Relaxed structures from a DFT study of atomic I adsorbed on hydroxylated α-Al2O3(0001), with 15.3 bridging OH per nm²

They can include metastable forms and reference structures, such as a clean host or a free molecule. Learned potentials proposed many of the starting structures, and made any amorphous part.

A slab (Al49H21IO84, net moment 1 μB), relaxed in r2SCAN+rVV10 with the first 35 atoms held:
155
Lattice="12.5758 0 0 -6.2879 10.891 0 0 0 24" pbc="T T F"
Al 0.001 0 5
Al 8.085 1.556 5
Al 3.594 3.112 5
Al -0.897 4.668 5
Al 7.187 6.224 5
Al 2.696 7.78 5
Al -1.796 9.335 5
O 11.002 0.59 5.137
O 1.299 1.069 5.137
O 3.871 1.453 5.137
O 6.511 2.146 5.137
O 9.383 2.625 5.137
O -0.621 3.009 5.137
O 2.019 3.702 5.137
O 4.892 4.181 5.137
O 7.464 4.565 5.137
O -2.472 5.258 5.137
O 0.401 5.737 5.137
O 2.972 6.121 5.137
O 5.612 6.814 5.137
O -4.091 7.293 5.137
O -1.519 7.677 5.137
O 1.121 8.369 5.137
O 3.994 8.848 5.137
O 6.565 9.233 5.137
O -3.37 9.925 5.137
O -0.498 10.404 5.137
O 2.074 10.789 5.137
Al 5.391 1.038 6.002
Al 0.899 2.594 6.002
Al 8.984 4.149 6.002
Al 4.492 5.705 6.002
Al 0.001 7.261 6.002
Al -4.49 8.817 6.002
Al 3.594 10.373 6.002
Al 2.695 0.519 6.281
Al 10.78 2.075 6.282
Al 6.289 3.631 6.281
Al 1.797 5.186 6.281
Al -2.694 6.742 6.282
Al 5.392 8.298 6.281
Al 0.898 9.855 6.28
O 4.275 0.066 7.279
O 6.789 0.559 7.278
O 9.597 0.932 7.28
O -0.216 1.621 7.28
O 2.297 2.115 7.278
O 5.106 2.489 7.278
O 7.869 3.178 7.28
O 10.382 3.67 7.279
O 0.615 4.045 7.279
O 3.377 4.733 7.28
O 5.891 5.227 7.278
O 8.7 5.6 7.279
O -1.113 6.289 7.282
O 1.399 6.784 7.279
O 4.209 7.157 7.278
O 6.97 7.844 7.281
O -3.092 8.338 7.277
O -0.282 8.712 7.281
O 2.479 9.401 7.279
O 4.992 9.894 7.279
O -4.775 10.268 7.279
Al 2.697 7.779 8.14
Al 8.084 1.557 8.152
Al 3.593 3.111 8.152
Al -0.897 4.666 8.154
Al 7.19 6.222 8.153
Al -1.798 9.334 8.151
Al -6.285 10.89 8.152
Al 5.385 1.043 8.609
Al 0.896 2.593 8.613
Al 8.982 4.149 8.614
Al 4.494 5.703 8.611
Al -0.003 7.261 8.614
Al -4.494 8.817 8.614
Al 3.594 10.375 8.608
O 8.359 0.113 9.464
O 11.187 0.478 9.465
O 1.113 0.963 9.466
O 3.868 1.677 9.463
O 6.697 2.034 9.464
O 9.197 2.516 9.467
O -0.622 3.232 9.465
O 2.202 3.589 9.468
O 4.706 4.075 9.466
O 7.463 4.788 9.464
O -2.287 5.145 9.468
O 0.216 5.632 9.468
O 2.968 6.339 9.458
O 5.796 6.701 9.468
O 8.3 7.187 9.467
O -1.52 7.901 9.465
O 1.311 8.264 9.472
O 3.808 8.742 9.467
O 6.563 9.455 9.465
O -3.187 9.811 9.468
O -0.691 10.301 9.458
Al 2.697 0.516 10.389
Al 10.783 2.072 10.393
Al 6.29 3.629 10.39
Al 1.795 5.178 10.395
Al -2.692 6.741 10.392
Al 5.4 8.295 10.396
Al 0.877 9.866 10.368
Al 12.557 0.02 10.723
Al 8.065 1.577 10.727
Al 3.572 3.131 10.724
Al -0.922 4.686 10.727
Al 7.167 6.243 10.725
Al 2.69 7.766 10.696
Al -1.818 9.353 10.726
O 6.933 0.443 11.587
H 4.82 0.603 11.645
O 9.607 1.089 11.56
O -0.422 1.539 11.628
O 2.444 1.999 11.607
O 5.113 2.655 11.568
O 7.661 3.095 11.628
O -2.05 3.553 11.606
O 0.62 4.215 11.572
O 3.167 4.652 11.625
O 6.038 5.111 11.607
O 8.707 5.768 11.569
O -1.32 6.209 11.628
O 1.549 6.681 11.602
O 4.218 7.321 11.565
O 6.765 7.766 11.627
O -2.937 8.222 11.614
O -0.261 8.891 11.561
O 2.338 9.342 11.591
O 5.128 9.784 11.597
H 3.097 9.964 11.593
O -4.768 10.431 11.567
O -2.218 10.877 11.624
H 0.331 2.153 11.655
H 8.414 3.709 11.656
H 3.919 5.267 11.657
H -0.564 6.821 11.652
H 7.513 8.385 11.656
H 2.825 1.72 12.443
H -1.685 3.273 12.448
H 6.416 4.835 12.445
H -2.554 7.943 12.449
H 7.212 0.215 12.479
H 9.772 1.276 12.485
H 5.281 2.902 12.476
H 0.792 4.457 12.482
H 8.874 6.016 12.478
H 1.895 6.436 12.463
H 4.36 7.55 12.485
H -0.104 9.108 12.483
H 5.45 9.528 12.464
H -4.6 10.671 12.477
I 2.186 9.255 14.211

A slab (Al49H21IO84, net moment 1 μB), relaxed in r2SCAN+rVV10 with the first 35 atoms held:
155
Lattice="12.5758 0 0 -6.2879 10.891 0 0 0 24" pbc="T T F"
Al 0.001 0 5
Al 8.085 1.556 5
Al 3.594 3.112 5
Al -0.897 4.668 5
Al 7.187 6.224 5
Al 2.696 7.78 5
Al -1.796 9.335 5
O 11.002 0.59 5.137
O 1.299 1.069 5.137
O 3.871 1.453 5.137
O 6.511 2.146 5.137
O 9.383 2.625 5.137
O -0.621 3.009 5.137
O 2.019 3.702 5.137
O 4.892 4.181 5.137
O 7.464 4.565 5.137
O -2.472 5.258 5.137
O 0.401 5.737 5.137
O 2.972 6.121 5.137
O 5.612 6.814 5.137
O -4.091 7.293 5.137
O -1.519 7.677 5.137
O 1.121 8.369 5.137
O 3.994 8.848 5.137
O 6.565 9.233 5.137
O -3.37 9.925 5.137
O -0.498 10.404 5.137
O 2.074 10.789 5.137
Al 5.391 1.038 6.002
Al 0.899 2.594 6.002
Al 8.984 4.149 6.002
Al 4.492 5.705 6.002
Al 0.001 7.261 6.002
Al -4.49 8.817 6.002
Al 3.594 10.373 6.002
Al 2.696 0.519 6.282
Al 10.781 2.075 6.28
Al 6.288 3.632 6.28
Al 1.797 5.187 6.281
Al -2.694 6.743 6.282
Al 5.391 8.299 6.281
Al 0.899 9.853 6.281
O 4.277 0.066 7.282
O 6.789 0.56 7.279
O 9.598 0.934 7.278
O -0.216 1.621 7.281
O 2.297 2.115 7.277
O 5.108 2.489 7.281
O 7.869 3.177 7.28
O 10.381 3.67 7.279
O 0.615 4.044 7.279
O 3.376 4.733 7.279
O 5.891 5.227 7.278
O 8.698 5.599 7.28
O -1.114 6.289 7.28
O 1.399 6.783 7.278
O 4.207 7.157 7.278
O 6.971 7.845 7.28
O -3.092 8.338 7.279
O -0.283 8.713 7.279
O 2.479 9.401 7.28
O 4.992 9.895 7.278
O -4.774 10.268 7.279
Al 8.086 1.555 8.14
Al 3.592 3.11 8.151
Al -0.896 4.666 8.152
Al 7.186 6.225 8.152
Al 2.695 7.778 8.152
Al -1.795 9.334 8.153
Al -6.285 10.889 8.153
Al 5.387 1.038 8.614
Al 0.896 2.593 8.613
Al 8.983 4.152 8.608
Al 4.486 5.711 8.609
Al -0.003 7.261 8.613
Al -4.492 8.816 8.614
Al 3.595 10.37 8.611
O 8.358 0.116 9.458
O 11.186 0.478 9.468
O 1.114 0.963 9.467
O 3.87 1.677 9.464
O 6.701 2.041 9.472
O 9.198 2.518 9.467
O -0.624 3.232 9.465
O 2.203 3.588 9.468
O 4.699 4.077 9.458
O 7.46 4.781 9.465
O -2.288 5.145 9.465
O 0.215 5.63 9.466
O 2.969 6.344 9.463
O 5.798 6.701 9.464
O 8.299 7.183 9.467
O -1.52 7.9 9.465
O 1.304 8.256 9.468
O 3.808 8.742 9.466
O 6.564 9.455 9.464
O -3.186 9.813 9.468
O -0.683 10.3 9.468
Al 2.698 0.517 10.392
Al 10.79 2.071 10.396
Al 6.267 3.642 10.369
Al 1.799 5.184 10.39
Al -2.691 6.74 10.392
Al 5.392 8.296 10.39
Al 0.897 9.845 10.395
Al 12.557 0.019 10.725
Al 8.08 1.543 10.697
Al 3.572 3.13 10.726
Al -0.917 4.687 10.724
Al 7.167 6.245 10.726
Al 2.674 7.798 10.724
Al -1.82 9.353 10.727
O 6.938 0.458 11.602
O 9.608 1.097 11.565
O -0.421 1.541 11.627
O 2.453 1.999 11.614
O 5.129 2.667 11.56
O 7.726 3.119 11.593
O 10.518 3.56 11.597
H 8.484 3.743 11.593
O 0.622 4.208 11.567
O 3.171 4.653 11.623
O 6.034 5.111 11.586
H 3.923 5.27 11.645
O 8.708 5.757 11.561
O -1.321 6.207 11.628
O 1.546 6.666 11.607
O 4.215 7.323 11.568
O 6.763 7.763 11.628
O -2.948 8.22 11.606
O -0.278 8.883 11.572
O 2.269 9.319 11.626
O 5.14 9.779 11.607
O -4.766 10.435 11.569
O -2.218 10.876 11.628
H 4.825 0.597 11.651
H 0.328 2.16 11.657
H -0.569 6.821 11.656
H 7.516 8.377 11.656
H 3.02 9.935 11.657
H 2.837 1.719 12.448
H 1.926 6.388 12.443
H -2.583 7.939 12.447
H 5.518 9.503 12.445
H 7.283 0.213 12.464
H 9.753 1.323 12.485
H 5.285 2.883 12.483
H -1.736 3.305 12.465
H 0.79 4.447 12.478
H 6.314 4.885 12.479
H 8.874 5.944 12.484
H 4.382 7.571 12.476
H -0.108 9.126 12.482
H -4.599 10.683 12.478
I 7.579 3.026 14.215

A slab (Al49H21IO84, net moment 1 μB), relaxed in r2SCAN+rVV10 with the first 35 atoms held:
155
Lattice="12.5758 0 0 -6.2879 10.891 0 0 0 24" pbc="T T F"
Al 0.001 0 5
Al 8.085 1.556 5
Al 3.594 3.112 5
Al -0.897 4.668 5
Al 7.187 6.224 5
Al 2.696 7.78 5
Al -1.796 9.335 5
O 11.002 0.59 5.137
O 1.299 1.069 5.137
O 3.871 1.453 5.137
O 6.511 2.146 5.137
O 9.383 2.625 5.137
O -0.621 3.009 5.137
O 2.019 3.702 5.137
O 4.892 4.181 5.137
O 7.464 4.565 5.137
O -2.472 5.258 5.137
O 0.401 5.737 5.137
O 2.972 6.121 5.137
O 5.612 6.814 5.137
O -4.091 7.293 5.137
O -1.519 7.677 5.137
O 1.121 8.369 5.137
O 3.994 8.848 5.137
O 6.565 9.233 5.137
O -3.37 9.925 5.137
O -0.498 10.404 5.137
O 2.074 10.789 5.137
Al 5.391 1.038 6.002
Al 0.899 2.594 6.002
Al 8.984 4.149 6.002
Al 4.492 5.705 6.002
Al 0.001 7.261 6.002
Al -4.49 8.817 6.002
Al 3.594 10.373 6.002
Al 2.695 0.52 6.28
Al 10.78 2.075 6.281
Al 6.289 3.632 6.282
Al 1.798 5.187 6.281
Al -2.694 6.741 6.281
Al 5.39 8.298 6.282
Al 0.9 9.854 6.28
O 4.276 0.066 7.28
O 6.788 0.558 7.279
O 9.597 0.932 7.279
O -0.217 1.622 7.279
O 2.298 2.115 7.278
O 5.105 2.488 7.28
O 7.868 3.177 7.28
O 10.382 3.671 7.278
O 0.614 4.045 7.278
O 3.377 4.733 7.28
O 5.891 5.226 7.279
O 8.699 5.601 7.279
O -1.114 6.289 7.28
O 1.399 6.783 7.278
O 4.209 7.156 7.279
O 6.971 7.845 7.281
O -3.092 8.34 7.279
O -0.282 8.713 7.278
O 2.479 9.4 7.281
O 4.992 9.894 7.278
O -4.773 10.268 7.281
Al -1.794 9.335 8.14
Al 8.087 1.555 8.152
Al 3.593 3.113 8.152
Al -0.899 4.667 8.152
Al 7.188 6.222 8.153
Al 2.698 7.778 8.153
Al 6.287 10.89 8.151
Al 5.39 1.04 8.608
Al 0.893 2.599 8.609
Al 8.98 4.149 8.613
Al 4.49 5.705 8.614
Al 0.002 7.258 8.611
Al -4.494 8.817 8.614
Al 3.59 10.372 8.614
O 8.359 0.12 9.465
O 11.185 0.476 9.468
O 1.106 0.966 9.457
O 3.867 1.669 9.465
O 6.695 2.034 9.465
O 9.197 2.519 9.466
O -0.624 3.233 9.462
O 2.205 3.59 9.464
O 4.706 4.072 9.467
O 7.462 4.788 9.465
O -2.289 5.145 9.468
O 0.215 5.63 9.466
O 2.971 6.343 9.464
O 5.797 6.701 9.468
O 8.3 7.188 9.468
O -1.523 7.895 9.458
O 1.305 8.257 9.468
O 3.809 8.743 9.467
O 6.565 9.457 9.465
O -3.181 9.82 9.473
O -0.683 10.297 9.467
Al 2.673 0.53 10.368
Al 10.781 2.072 10.39
Al 6.292 3.628 10.392
Al 1.799 5.185 10.39
Al -2.696 6.734 10.395
Al 5.393 8.296 10.392
Al 0.909 9.851 10.396
Al 12.554 0.018 10.726
Al 8.065 1.576 10.724
Al 3.574 3.133 10.727
Al -0.919 4.687 10.724
Al 7.163 6.242 10.727
Al 2.676 7.799 10.725
Al -1.801 9.322 10.696
O 4.133 0.007 11.593
O 6.924 0.449 11.597
H 4.891 0.631 11.594
O 9.604 1.097 11.567
O -0.422 1.542 11.624
O 2.442 1.998 11.587
H 0.33 2.159 11.644
O 5.115 2.645 11.561
O 7.662 3.095 11.628
O -2.047 3.555 11.607
O 0.622 4.211 11.568
O 3.17 4.651 11.628
O 6.035 5.109 11.606
O 8.705 5.771 11.572
O -1.324 6.208 11.625
O 1.547 6.667 11.607
O 4.216 7.323 11.569
O 6.765 7.765 11.628
O -2.943 8.238 11.601
O -0.273 8.877 11.566
O 2.273 9.321 11.627
O 5.147 9.778 11.613
O -4.752 10.447 11.561
H 8.415 3.709 11.655
H 3.923 5.266 11.656
H -0.573 6.824 11.657
H 7.52 8.376 11.651
H 3.022 9.94 11.657
H -1.666 3.276 12.443
H 6.4 4.828 12.448
H 1.924 6.391 12.445
H 5.53 9.499 12.448
H 7.247 0.193 12.464
H 9.772 1.337 12.478
H 2.721 1.77 12.478
H 5.281 2.834 12.484
H 0.789 4.458 12.476
H 8.876 6.014 12.482
H 4.384 7.571 12.478
H -2.599 7.992 12.464
H -0.131 9.105 12.485
H -4.596 10.664 12.483
I -2.312 10.806 14.213
